Relaxed surfaces of CsTe4Y16Bi14Ni14 (Pm)

Miller indices refer to the conventional cell with roughly a = 7.8 Å, b = 4.5 Å, c = 34.9 Å, beta = 89.9°. A slab's termination, or an adsorbate's site, needn't be the most stable one. Unless it was free, the lattice is the bulk crystal's, which may come from another functional.

A (010) slab (42 Bi, 3 Cs, 42 Ni, 12 Te and 48 Y atoms), relaxed in r2SCAN+rVV10 with the first 49 atoms held:
147
Lattice="7.8147 0 0 0.0477 35.0253 0 0 0 27.6743" pbc="T T F"
Te 6.527 2.727 12.708
Ni 3.923 3.585 12.708
Y 1.328 4.477 12.708
Bi 3.929 6.362 12.708
Ni 1.325 7.284 12.708
Y 6.534 8.214 12.708
Bi 1.325 10.079 12.708
Ni 6.535 11.01 12.708
Y 3.93 11.942 12.708
Bi 6.536 13.803 12.708
Ni 3.931 14.733 12.708
Y 1.326 15.669 12.708
Bi 3.932 17.527 12.708
Ni 1.327 18.458 12.708
Y 6.536 19.397 12.708
Bi 1.328 21.251 12.708
Ni 6.537 22.186 12.708
Y 3.932 23.123 12.708
Bi 6.539 24.986 12.708
Ni 3.933 25.872 12.708
Y 1.325 26.935 12.708
Bi 3.934 28.64 12.708
Y 6.524 30.538 12.708
Te 1.341 32.098 12.708
Te 2.632 2.711 14.967
Ni 0.026 3.605 14.967
Y 5.224 4.479 14.967
Bi 0.021 6.362 14.967
Ni 5.23 7.283 14.967
Y 2.625 8.214 14.967
Bi 5.232 10.079 14.967
Ni 2.627 11.01 14.967
Y 0.022 11.942 14.967
Bi 2.628 13.803 14.967
Ni 0.023 14.733 14.967
Y 5.233 15.669 14.967
Bi 0.024 17.527 14.967
Ni 5.234 18.458 14.967
Y 2.629 19.397 14.967
Bi 5.235 21.251 14.967
Ni 2.63 22.187 14.967
Y 7.84 23.123 14.967
Bi 2.631 24.987 14.967
Ni 7.841 25.874 14.967
Y 5.238 26.932 14.967
Bi 7.842 28.647 14.967
Y 2.649 30.528 14.967
Te 5.228 32.116 14.967
Cs 7.86 34.858 14.967
Bi 3.946 28.491 7.929
Bi 3.968 6.423 8.017
Bi 1.374 10.115 7.991
Bi 6.575 13.82 7.99
Bi 3.96 17.534 7.992
Bi 1.349 21.242 7.992
Bi 6.573 24.95 8.037
Te 1.037 31.724 7.99
Te 6.575 2.995 8.234
Y 6.593 8.255 8.223
Y 3.977 11.974 8.221
Y 1.361 15.693 8.225
Y 6.561 19.406 8.225
Y 3.952 23.114 8.219
Y 1.379 4.558 8.307
Y 1.356 26.832 8.262
Ni 1.396 7.347 8.394
Ni 6.591 11.046 8.364
Ni 3.976 14.76 8.365
Ni 1.363 18.474 8.368
Ni 6.575 22.184 8.373
Ni 3.975 25.836 8.387
Ni 4.023 3.72 8.518
Y 6.322 30.413 8.542
Cs 0.056 34.796 10.064
Y 2.527 30.481 10.285
Ni 5.277 7.355 10.414
Y 2.633 8.24 10.428
Bi 5.227 10.08 10.443
Ni 2.672 11.053 10.417
Y 0.018 11.947 10.41
Bi 2.613 13.791 10.442
Ni 0.064 14.762 10.421
Y 5.223 15.663 10.407
Bi 7.817 17.508 10.445
Ni 5.27 18.477 10.424
Y 2.615 19.382 10.407
Bi 5.21 21.226 10.447
Ni 2.668 22.191 10.425
Y 7.829 23.091 10.418
Ni 0.057 25.84 10.446
Y 5.216 26.897 10.432
Bi 7.834 28.574 10.445
Te 2.651 2.717 10.47
Ni 0.116 3.639 10.461
Y 5.257 4.556 10.515
Bi 0.027 6.392 10.47
Bi 2.616 24.939 10.469
Te 5.076 32.164 10.526
Te 6.524 2.715 17.215
Ni 3.991 3.617 17.205
Y 1.337 4.54 17.167
Bi 3.918 6.383 17.204
Bi 1.313 10.076 17.231
Bi 6.518 13.789 17.231
Bi 3.91 17.508 17.229
Bi 1.307 21.226 17.228
Bi 6.534 24.94 17.206
Ni 3.975 25.844 17.235
Y 1.316 26.9 17.242
Bi 3.948 28.573 17.238
Te 1.218 32.145 17.233
Ni 1.362 7.347 17.256
Y 6.532 8.233 17.251
Ni 6.575 11.048 17.256
Y 3.921 11.945 17.265
Ni 3.97 14.761 17.253
Y 1.315 15.663 17.268
Ni 1.364 18.478 17.251
Y 6.524 19.383 17.267
Ni 6.579 22.194 17.251
Y 3.926 23.095 17.257
Y 6.439 30.489 17.366
Ni 0.078 3.721 19.172
Y 2.498 30.377 19.173
Ni 5.281 7.338 19.285
Ni 2.674 11.042 19.309
Ni 0.066 14.757 19.308
Ni 5.272 18.473 19.306
Ni 2.674 22.184 19.301
Ni 0.084 25.841 19.292
Te 2.632 2.915 19.426
Y 5.242 4.555 19.368
Y 5.266 15.691 19.449
Y 2.657 19.406 19.449
Y 5.295 26.822 19.419
Y 2.667 8.25 19.453
Y 0.062 11.97 19.453
Y 0.056 23.116 19.455
Bi 2.68 24.954 19.644
Cs 7.515 34.793 19.591
Bi 0.037 6.413 19.668
Bi 5.268 10.109 19.682
Bi 2.663 13.817 19.684
Bi 0.053 17.532 19.682
Bi 5.262 21.244 19.683
Te 4.987 31.813 19.681
Bi 0.065 28.509 19.751

A (11-5) slab (42 Bi, 3 Cs, 42 Ni, 12 Te and 48 Y atoms), relaxed in r2SCAN+rVV10 with the first 59 atoms held:
147
Lattice="9.0266 0 0 -2.2374 40.1266 0 0 0 26.6214" pbc="T T F"
Ni 2.26 13.361 11.366
Ni 6.771 13.36 11.365
Bi 2.253 29.37 11.379
Bi 6.767 29.37 11.379
Y -0.005 31.641 11.603
Y 4.509 31.64 11.604
Ni 2.257 17.886 11.823
Ni 6.77 17.886 11.823
Bi 2.252 33.903 11.833
Bi 6.764 33.904 11.833
Y -0.005 36.238 12.023
Y 4.503 36.239 12.019
Ni 2.255 22.408 12.283
Ni 6.768 22.408 12.283
Bi 2.25 38.371 12.323
Bi 6.762 38.365 12.326
Te -0.002 8.745 12.448
Y 2.215 0.527 12.532
Te 4.522 8.735 12.461
Y 6.757 0.527 12.551
Cs 2.241 5.578 12.715
Y 2.263 10.912 12.736
Y 6.766 10.911 12.731
Ni 2.253 26.932 12.742
Ni 6.766 26.932 12.742
Te -0.037 2.542 12.903
Te 4.494 2.532 12.921
Bi 0 13.192 12.953
Bi 4.515 13.192 12.953
Y 2.255 15.444 13.187
Y 6.77 15.445 13.188
Ni 2.251 31.459 13.199
Ni 6.764 31.459 13.199
Bi -0.001 17.71 13.416
Bi 4.512 17.709 13.415
Y 2.254 19.972 13.644
Y 6.767 19.971 13.644
Ni 2.248 35.95 13.676
Ni 6.761 35.949 13.677
Bi -0.003 22.232 13.875
Bi 4.51 22.232 13.875
Y 2.252 24.497 14.102
Y 6.765 24.497 14.102
Ni 0.005 10.787 14.3
Ni 4.509 10.767 14.306
Bi -0.005 26.756 14.334
Bi 4.508 26.755 14.334
Y 2.25 29.024 14.56
Y 6.763 29.023 14.56
Ni -0.001 15.27 14.78
Ni 4.51 15.268 14.779
Bi -0.008 31.279 14.793
Bi 4.506 31.279 14.793
Y 2.248 33.549 15.018
Y 6.76 33.549 15.017
Ni -0.004 19.795 15.237
Ni 4.509 19.794 15.237
Bi -0.01 35.811 15.247
Bi 4.503 35.812 15.247
Y 6.766 30.14 8.343
Bi 0.135 31.965 8.388
Bi 4.372 31.962 8.386
Ni 0.001 15.833 8.749
Ni 4.515 15.832 8.748
Y 6.766 34.15 8.653
Y 2.255 34.251 8.655
Bi -0.026 36.381 8.765
Bi 4.538 36.385 8.77
Te 6.78 7.119 9.044
Te 2.281 7.06 9.108
Ni -0.001 20.413 9.201
Ni 4.512 20.413 9.201
Cs 4.748 3.859 9.258
Y 2.253 38.568 9.321
Y 6.78 38.6 9.324
Te 2.259 0.508 9.428
Te 6.743 0.488 9.435
Y 0.02 8.994 9.363
Y 4.516 9.017 9.367
Bi 6.781 11.244 9.518
Bi 2.259 11.251 9.508
Ni -0.003 24.977 9.65
Ni 4.511 24.976 9.65
Y 0.004 13.358 9.764
Y 4.517 13.356 9.762
Bi 2.259 15.712 9.922
Bi 6.771 15.712 9.923
Ni -0.073 29.697 9.922
Ni 4.58 29.696 9.922
Y 0 17.995 10.241
Y 4.513 17.995 10.241
Ni -0.009 34.06 10.287
Ni 4.514 34.062 10.288
Bi 2.256 20.298 10.371
Bi 6.769 20.297 10.37
Y -0.004 22.57 10.708
Y 4.513 22.57 10.708
Bi 2.254 24.855 10.833
Bi 6.767 24.873 10.829
Ni 6.77 8.85 11.026
Ni 2.269 8.889 11.02
Y 0.015 27.153 11.16
Y 4.491 27.153 11.16
Y 2.191 38.233 15.375
Y 6.813 38.235 15.383
Ni -0.006 24.34 15.685
Ni 4.509 24.338 15.684
Te 2.25 10.451 15.83
Te 6.756 10.477 15.825
Y -0.049 2.469 15.893
Y 4.488 2.508 15.914
Bi 6.731 0.143 15.975
Bi 2.23 0.241 15.983
Y -0.003 12.782 16.035
Y 4.504 12.778 16.037
Ni 4.51 28.852 16.149
Ni -0.011 28.86 16.151
Cs -0.227 7.252 16.313
Te 2.206 4.334 16.385
Bi 2.253 15.053 16.522
Bi 6.765 15.057 16.519
Y 4.509 17.386 16.55
Y -0.003 17.386 16.55
Ni -0.009 33.348 16.591
Ni 4.506 33.367 16.593
Te 6.742 4.169 16.773
Ni 4.501 37.821 16.789
Ni -0.01 37.901 16.755
Bi 2.252 19.73 16.934
Bi 6.766 19.73 16.933
Y -0.005 21.957 17.039
Y 4.509 21.956 17.039
Ni 2.25 12.532 17.196
Ni 6.765 12.548 17.199
Bi 2.251 24.196 17.35
Bi 6.765 24.194 17.352
Y -0.006 26.481 17.487
Y 4.508 26.476 17.486
Ni 2.253 17.296 17.81
Ni 6.766 17.298 17.809
Bi 2.251 28.723 17.812
Bi 6.762 28.722 17.814
Y -0.01 31.045 17.949
Y 4.508 31.015 17.964
Bi 2.208 33.31 18.251
Bi 6.802 33.313 18.253
Y 4.504 35.327 18.282

A (210) slab (56 Bi, 4 Cs, 56 Ni, 16 Te and 64 Y atoms), relaxed in r2SCAN+rVV10 with the first 90 atoms held:
196
Lattice="11.9461 0 0 0.0312 35.0254 0 0 0 30.1923" pbc="T T F"
Y 10.252 4.477 12.64
Ni 10.255 7.281 12.641
Bi 10.256 10.077 12.64
Y 10.257 15.667 12.635
Ni 10.258 18.456 12.633
Bi 10.258 21.249 12.631
Y 10.261 26.93 12.627
Te 10.254 32.114 12.614
Ni 7.692 3.583 13.135
Bi 7.696 6.36 13.136
Y 7.696 11.941 13.131
Ni 7.697 14.732 13.129
Bi 7.697 17.526 13.127
Y 7.698 23.122 13.121
Ni 7.698 25.871 13.119
Bi 7.699 28.639 13.117
Te 5.139 2.71 13.636
Y 5.134 8.213 13.626
Ni 5.136 11.009 13.624
Bi 5.136 13.802 13.622
Y 5.137 19.396 13.617
Ni 5.138 22.186 13.615
Bi 5.138 24.986 13.613
Y 5.15 30.527 13.621
Y 2.577 4.477 14.126
Ni 2.575 7.283 14.121
Bi 2.575 10.079 14.118
Y 2.576 15.669 14.113
Ni 2.576 18.457 14.111
Bi 2.577 21.251 14.109
Y 2.575 26.934 14.101
Te 2.586 32.098 14.108
Ni 0.017 3.605 14.62
Bi 0.014 6.362 14.613
Y 0.014 11.942 14.608
Ni 0.015 14.733 14.606
Bi 0.016 17.527 14.604
Y 11.962 23.123 14.599
Ni 11.963 25.874 14.597
Bi 11.964 28.647 14.595
Cs 11.976 34.858 14.602
Te 9.395 2.727 15.105
Y 9.4 8.214 15.105
Ni 9.4 11.011 15.102
Bi 9.401 13.803 15.1
Y 9.401 19.397 15.095
Ni 9.402 22.187 15.093
Bi 9.403 24.986 15.091
Y 9.393 30.539 15.074
Y 6.835 4.48 15.595
Ni 6.838 7.284 15.597
Bi 6.839 10.08 15.595
Y 6.84 15.67 15.59
Ni 6.841 18.459 15.588
Bi 6.841 21.252 15.586
Y 6.844 26.933 15.583
Te 6.837 32.117 15.57
Ni 4.275 3.586 16.09
Bi 4.279 6.364 16.092
Y 4.279 11.944 16.086
Ni 4.28 14.735 16.084
Bi 4.28 17.529 16.082
Y 4.281 23.125 16.076
Ni 4.281 25.874 16.074
Bi 4.282 28.642 16.072
Te 1.722 2.713 16.592
Y 1.717 8.216 16.581
Ni 1.719 11.013 16.58
Bi 1.719 13.805 16.577
Y 1.72 19.399 16.572
Ni 1.721 22.189 16.57
Bi 1.721 24.989 16.568
Y 1.733 30.53 16.576
Y 11.107 4.48 17.082
Ni 11.104 7.286 17.076
Bi 11.105 10.082 17.074
Y 11.105 15.672 17.068
Ni 11.105 18.46 17.066
Bi 11.106 21.254 17.064
Y 11.104 26.937 17.056
Te 11.115 32.101 17.063
Ni 8.546 3.608 17.575
Bi 8.543 6.365 17.568
Y 8.543 11.945 17.563
Ni 8.544 14.736 17.562
Bi 8.545 17.53 17.559
Y 8.546 23.126 17.554
Ni 8.546 25.877 17.552
Bi 8.547 28.651 17.551
Cs 8.559 34.861 17.558
Y 9.348 26.898 8.423
Bi 6.826 28.567 8.493
Y 6.842 23.102 8.798
Ni 6.85 25.812 8.905
Bi 4.261 24.897 9.031
Y 4.311 19.372 9.297
Ni 4.345 22.129 9.382
Bi 1.741 21.179 9.493
Y 4.535 30.43 9.537
Te 2.006 31.859 9.524
Y 1.717 26.669 9.692
Y 1.748 15.656 9.795
Ni 1.795 18.417 9.879
Bi 11.131 17.469 10.011
Bi 11.23 28.61 10.005
Y 11.155 23.022 10.052
Ni 11.102 25.805 10.227
Y 11.124 11.95 10.278
Ni 11.172 14.71 10.386
Bi 8.566 13.762 10.513
Y 8.62 19.327 10.569
Te 8.423 3.099 10.679
Ni 8.556 22.159 10.673
Bi 8.599 24.904 10.696
Y 8.557 8.206 10.757
Y 8.616 30.287 10.771
Ni 8.583 11.001 10.851
Bi 5.998 10.067 10.99
Y 6.054 15.611 11.061
Y 5.982 26.863 11.133
Ni 6.01 18.442 11.168
Bi 6.061 21.191 11.176
Te 6.235 32.13 11.202
Y 5.94 4.55 11.276
Ni 5.997 7.35 11.374
Bi 3.399 6.396 11.482
Cs 3.514 34.821 11.493
Y 3.481 11.892 11.559
Y 3.437 23.073 11.623
Ni 3.381 25.817 11.633
Bi 3.385 28.557 11.612
Ni 3.446 14.722 11.663
Bi 3.501 17.475 11.675
Ni 3.417 3.664 11.948
Y 0.907 30.557 12.028
Y 0.883 8.191 12.066
Y 0.884 19.377 12.111
Ni 0.826 22.181 12.103
Bi 0.849 24.922 12.148
Te 0.903 2.815 12.225
Ni 0.864 11.014 12.162
Bi 0.93 13.761 12.171
Te 5.981 2.721 18.048
Bi 5.98 13.805 18.037
Y 6.122 30.638 18.003
Y 6.002 8.226 18.136
Ni 5.961 11.036 18.096
Y 5.932 19.438 18.053
Ni 5.987 22.216 18.114
Bi 5.975 24.997 18.126
Y 3.396 26.912 18.44
Y 3.389 4.56 18.496
Bi 3.416 10.093 18.539
Y 3.363 15.716 18.548
Ni 3.396 7.349 18.601
Ni 3.412 18.478 18.6
Bi 3.429 21.262 18.659
Te 3.477 31.717 18.677
Ni 0.757 25.871 18.869
Ni 0.824 3.595 19.007
Bi 0.841 6.415 19.016
Y 0.798 12 19.042
Y 0.92 23.094 19.002
Ni 0.844 14.756 19.096
Bi 0.857 17.545 19.158
Bi 0.882 28.522 19.276
Y 10.243 30.372 19.258
Ni 10.165 22.22 19.37
Te 10.278 2.692 19.463
Y 10.169 8.294 19.539
Y 10.287 19.364 19.492
Bi 10.314 24.916 19.478
Ni 10.226 11.043 19.588
Bi 10.232 13.825 19.659
Ni 7.596 18.507 19.852
Y 7.61 4.58 19.979
Y 7.711 15.644 19.98
Bi 7.764 21.197 20.023
Ni 7.675 7.288 20.088
Te 7.868 31.931 20.079
Ni 4.965 3.699 20.222
Bi 7.67 10.127 20.181
Ni 5.032 14.789 20.339
Cs 4.761 34.686 20.369
Y 5.142 11.942 20.492
Bi 5.196 17.481 20.514
Bi 5.114 6.403 20.698
Ni 2.465 11.079 20.838
Te 2.581 2.862 20.931
Y 2.57 8.24 20.995
Bi 2.622 13.769 21.011
Ni 11.856 7.391 21.326
Y 0.136 4.547 21.406
Ni 9.637 3.862 21.539
Bi 0.052 10.068 21.518
Bi 9.448 6.369 22.024

A (21-2) slab (56 Bi, 4 Cs, 56 Ni, 16 Te and 64 Y atoms), relaxed in r2SCAN+rVV10 with the first 74 atoms held:
196
Lattice="11.9461 0 0 5.1433 35.5266 0 0 0 28.2728" pbc="T T F"
Ni 5.983 11.435 11.984
Y 10.249 19.95 12.038
Y 11.107 4.83 12.109
Bi 7.689 21.862 12.214
Bi 8.543 6.77 12.275
Ni 12.809 15.27 12.333
Y 5.129 23.789 12.386
Y 5.983 8.678 12.452
Bi 3.422 10.599 12.625
Bi 14.515 25.708 12.561
Ni 8.546 4.052 12.74
Ni 7.688 19.107 12.681
Y 11.956 27.71 12.722
Y 12.808 12.519 12.799
Bi 9.394 29.476 12.921
Bi 10.248 14.435 12.974
Ni 14.514 22.948 13.029
Ni 3.421 7.842 13.092
Y 7.688 16.358 13.147
Y 6.845 31.422 13.104
Bi 5.128 18.272 13.322
Te 16.227 33.052 13.322
Cs 8.527 0.329 13.351
Te 5.978 3.267 13.364
Ni 10.248 11.682 13.44
Ni 9.394 26.747 13.383
Y 14.513 20.198 13.495
Y 3.418 5.077 13.557
Bi 12.808 7.017 13.733
Bi 11.954 22.109 13.671
Ni 5.127 15.518 13.789
Y 9.393 24.037 13.843
Y 10.246 8.925 13.907
Bi 6.833 25.957 14.017
Bi 7.688 10.847 14.082
Ni 11.953 19.355 14.138
Ni 0.858 4.278 14.193
Y 4.27 27.959 14.174
Y 5.126 12.765 14.256
Bi 2.567 14.683 14.431
Bi 13.659 29.731 14.377
Ni 6.833 23.196 14.486
Y 11.088 31.675 14.534
Ni 7.687 8.091 14.55
Y 11.952 16.605 14.604
Te 10.251 3.501 14.833
Bi 9.393 18.52 14.779
Ni 13.658 26.996 14.84
Te 8.532 33.314 14.761
Ni 2.566 11.929 14.897
Y 7.69 5.325 15.022
Y 6.832 20.445 14.952
Bi 4.272 22.356 15.128
Bi 5.126 7.264 15.189
Ni 9.392 15.765 15.246
Y 13.658 24.284 15.3
Y 2.566 9.173 15.365
Bi 11.951 11.094 15.538
Bi 11.098 26.203 15.475
Ni 4.272 19.602 15.595
Y 8.539 28.205 15.636
Ni 5.129 4.547 15.654
Y 9.391 13.013 15.713
Bi 5.977 29.971 15.834
Bi 6.831 14.93 15.887
Ni 11.097 23.443 15.942
Ni 11.95 8.337 16.005
Y 15.374 31.917 16.017
Y 4.271 16.853 16.061
Bi 13.657 18.767 16.236
Te 12.81 33.546 16.236
Cs 5.11 0.824 16.264
Te 2.561 3.762 16.278
Ni 5.977 27.242 16.297
Bi 13.53 24.859 8.167
Bi 8.546 28.636 8.35
Y 11.14 26.929 8.463
Bi 9.291 13.599 8.56
Ni 6.63 18.086 8.63
Bi 4.108 17.444 8.741
Ni 13.517 22.299 8.842
Te 15.675 32.067 8.838
Y 6.837 15.58 8.854
Ni 2.377 6.883 9.047
Te 4.943 2.711 9.108
Bi 11.013 21.293 9.143
Y 6.257 30.642 9.079
Bi 11.796 6.21 9.168
Y 13.652 19.485 9.192
Ni 8.54 26.043 9.21
Ni 9.269 11.048 9.255
Y 2.518 4.367 9.426
Y 8.549 23.312 9.502
Bi 5.953 25.129 9.493
Y 9.391 8.221 9.595
Bi 6.757 10.056 9.556
Ni 4.259 14.78 9.614
Y 15.328 26.995 9.754
Y 4.282 12.039 9.921
Bi 13.634 13.871 9.891
Bi 12.895 28.944 9.889
Ni 11.133 18.686 9.96
Ni 11.955 3.585 10.177
Y 11.097 15.755 10.161
Cs 5.261 35.309 10.226
Bi 8.619 17.795 10.307
Ni 5.999 22.546 10.293
Y 10.295 30.664 10.286
Ni 6.862 7.439 10.368
Te 9.444 2.813 10.545
Ni 12.795 26.219 10.503
Te 7.936 32.594 10.469
Y 6.857 4.454 10.581
Y 5.946 19.639 10.577
Bi 3.469 21.646 10.625
Bi 4.36 6.576 10.733
Ni 1.734 11.291 10.709
Ni 8.542 15.027 10.876
Y 12.79 23.498 10.931
Y 1.672 8.382 10.989
Bi 11.145 10.389 11.044
Bi 10.268 25.437 11.136
Ni 3.382 18.883 11.214
Y 7.68 27.408 11.238
Y 8.54 12.251 11.335
Ni 4.245 3.716 11.429
Bi 5.089 29.146 11.44
Bi 6.004 14.163 11.546
Y 14.559 31.153 11.474
Ni 11.058 7.635 11.617
Ni 10.185 22.706 11.558
Y 3.431 16.088 11.653
Te 11.959 32.73 11.798
Bi 12.822 17.966 11.854
Ni 5.098 26.465 11.911
Te 1.726 2.932 12.042
Y 11.914 5.616 16.397
Ni 6.811 12.223 16.402
Y 11.108 20.677 16.44
Bi 9.415 7.564 16.623
Bi 8.573 22.584 16.577
Ni 13.628 16.067 16.728
Y 6.829 9.43 16.845
Y 6.013 24.531 16.768
Bi 15.402 26.431 16.836
Bi 4.299 11.356 16.997
Ni 9.361 4.819 17.081
Ni 8.498 19.879 17.067
Y 12.746 28.469 17.064
Y 13.689 13.298 17.196
Bi 11.115 15.19 17.286
Cs 11.863 1.137 17.44
Ni 15.348 23.706 17.404
Bi 10.135 30.097 17.44
Y 7.839 32.225 17.431
Ni 4.227 8.651 17.477
Y 8.503 17.13 17.532
Ni 10.094 27.405 17.583
Te 6.845 3.967 17.704
Ni 11.077 12.479 17.819
Bi 5.923 18.958 17.784
Y 4.236 5.907 17.851
Y 3.471 20.992 17.903
Ni 5.875 16.225 18.006
Ni 1.542 5.048 18.247
Bi 1.655 7.726 18.19
Bi 12.781 22.876 18.193
Y 10.175 24.814 18.178
Y 11.156 9.754 18.326
Te 5.086 32.981 18.261
Ni 12.726 20.12 18.367
Y 5.14 28.688 18.458
Bi 8.508 11.626 18.597
Y 5.935 13.6 18.624
Bi 7.654 26.72 18.563
Ni 7.625 23.926 18.67
Y 11.871 32.151 18.68
Ni 8.461 8.91 18.754
Y 12.797 17.379 18.95
Ni 14.628 27.745 18.925
Bi 3.423 15.507 18.998
Te 11.073 4.457 19.127
Ni 3.36 12.716 19.091
Y 7.529 21.171 19.196
Te 9.571 33.842 19.228
Y 8.565 6.159 19.255
Ni 10.338 16.621 19.361
Bi 10.213 19.326 19.354
Bi 14.293 30.187 19.359
Ni 6.165 5.572 19.511
Y 14.653 25.073 19.503
Y 3.259 9.938 19.607
Bi 5.138 23.188 19.639
Bi 5.947 8.17 19.769
Y 10.324 13.8 19.928
Bi 12.807 11.982 20.052

A (011) slab (42 Bi, 3 Cs, 42 Ni, 12 Te and 48 Y atoms), relaxed in r2SCAN+rVV10 with the first 53 atoms held:
147
Lattice="7.8147 0 0 0.0477 35.3155 0 0 0 29.702" pbc="T T F"
Bi 2.628 13.689 12.432
Te 1.341 32.123 12.532
Ni 0.023 14.612 12.551
Y 5.233 15.54 12.671
Bi 0.024 17.383 12.908
Ni 5.234 18.306 13.027
Y 2.629 19.237 13.147
Te 6.527 2.415 13.255
Ni 3.923 3.266 13.365
Bi 5.235 21.077 13.385
Y 1.328 4.152 13.479
Ni 2.63 22.004 13.504
Y 7.84 22.933 13.624
Bi 3.929 6.021 13.72
Ni 1.325 6.935 13.838
Bi 2.631 24.782 13.863
Y 6.534 7.857 13.957
Ni 7.841 25.661 13.976
Y 5.238 26.711 14.111
Bi 1.325 9.708 14.196
Ni 6.535 10.631 14.315
Bi 7.842 28.412 14.331
Y 3.93 11.555 14.434
Y 2.649 30.277 14.571
Bi 6.536 13.4 14.672
Ni 3.931 14.323 14.791
Te 5.228 31.852 14.774
Y 1.326 15.251 14.911
Bi 3.932 17.094 15.149
Cs 7.86 34.571 15.125
Ni 1.327 18.017 15.268
Y 6.536 18.948 15.388
Te 2.632 2.111 15.494
Ni 0.026 2.998 15.608
Bi 1.328 20.788 15.625
Y 5.224 3.865 15.72
Ni 6.537 21.715 15.745
Y 3.932 22.644 15.864
Bi 0.021 5.732 15.961
Ni 5.23 6.645 16.078
Bi 6.539 24.492 16.103
Y 2.625 7.568 16.197
Ni 3.933 25.371 16.216
Bi 5.232 9.418 16.436
Y 1.325 26.425 16.352
Ni 2.627 10.342 16.555
Bi 3.934 28.116 16.57
Y 0.022 11.266 16.674
Y 6.524 29.998 16.813
Bi 2.628 13.111 16.912
Ni 0.023 14.034 17.031
Te 1.341 31.545 17.013
Y 5.233 14.962 17.151
Bi 0.063 18.056 8.305
Y 5.424 16.157 8.438
Y 2.653 19.844 8.724
Bi 5.252 21.683 8.715
Ni 5.246 18.89 8.753
Te 6.559 3.226 8.854
Y 1.364 4.771 9.144
Bi 3.942 6.657 9.07
Ni 3.993 3.911 9.231
Ni 2.671 22.566 9.216
Y 0.058 23.499 9.176
Bi 2.684 25.349 9.222
Y 6.556 8.445 9.518
Bi 1.322 10.316 9.52
Ni 1.371 7.528 9.567
Bi 0.085 28.866 9.555
Ni 0.091 26.174 9.687
Y 5.3 27.176 9.682
Y 3.852 12.188 9.923
Ni 6.556 11.171 10.016
Te 5.046 32.043 9.987
Bi 6.553 13.885 10.126
Ni 3.948 14.924 10.326
Y 1.274 15.8 10.299
Y 2.53 30.627 10.342
Cs 7.284 35.114 10.422
Bi 3.872 17.65 10.68
Ni 1.35 18.59 10.785
Y 6.516 19.529 10.886
Te 2.626 2.651 11.041
Ni 0.091 3.585 11.159
Bi 1.306 21.342 11.154
Ni 6.58 22.307 11.244
Y 5.231 4.5 11.308
Y 3.926 23.201 11.358
Bi 0.008 6.321 11.509
Ni 5.259 7.29 11.58
Bi 6.538 25.024 11.637
Y 2.617 8.164 11.692
Ni 3.98 25.922 11.723
Bi 5.194 10.006 11.937
Y 1.327 26.972 11.856
Ni 2.655 10.96 12.044
Bi 3.97 28.627 12.075
Y 0.031 11.828 12.179
Y 6.486 30.545 12.197
Bi 7.83 16.783 17.392
Ni 5.273 17.739 17.534
Te 6.532 1.818 17.73
Y 2.622 18.643 17.667
Ni 3.999 2.721 17.828
Y 1.338 3.643 17.904
Bi 5.218 20.476 17.861
Ni 2.672 21.436 18.013
Y 7.833 22.326 18.13
Bi 3.922 5.46 18.178
Bi 2.623 24.165 18.318
Ni 1.364 6.409 18.352
Y 6.538 7.289 18.459
Ni 0.064 25.057 18.459
Y 5.226 26.105 18.602
Bi 1.332 9.117 18.666
Ni 6.588 10.074 18.803
Bi 7.85 27.771 18.808
Y 3.965 10.966 18.931
Bi 6.498 12.87 19.199
Y 2.555 29.638 19.204
Te 5.102 31.365 19.19
Ni 3.919 13.736 19.301
Y 1.415 14.701 19.4
Ni 1.394 17.522 19.582
Ni 0.088 2.578 19.789
Bi 4.001 16.511 19.784
Y 6.579 18.387 19.824
Cs 0.352 33.896 19.869
Te 2.644 1.778 19.957
Ni 6.586 21.171 20.043
Y 5.254 3.37 20.096
Bi 1.355 20.197 20.306
Y 3.963 22.069 20.313
Ni 5.275 6.136 20.359
Ni 3.986 24.794 20.496
Bi 0.034 5.179 20.628
Y 2.654 7.009 20.645
Bi 6.581 23.869 20.731
Y 1.37 25.761 20.748
Ni 2.694 9.821 20.864
Y 6.343 29.361 20.922
Bi 5.247 8.794 21.109
Y 7.826 10.63 21.11
Ni 0.219 13.18 21.272
Bi 3.96 27.375 21.285
Bi 2.679 12.472 21.458
Te 1.058 30.608 21.633
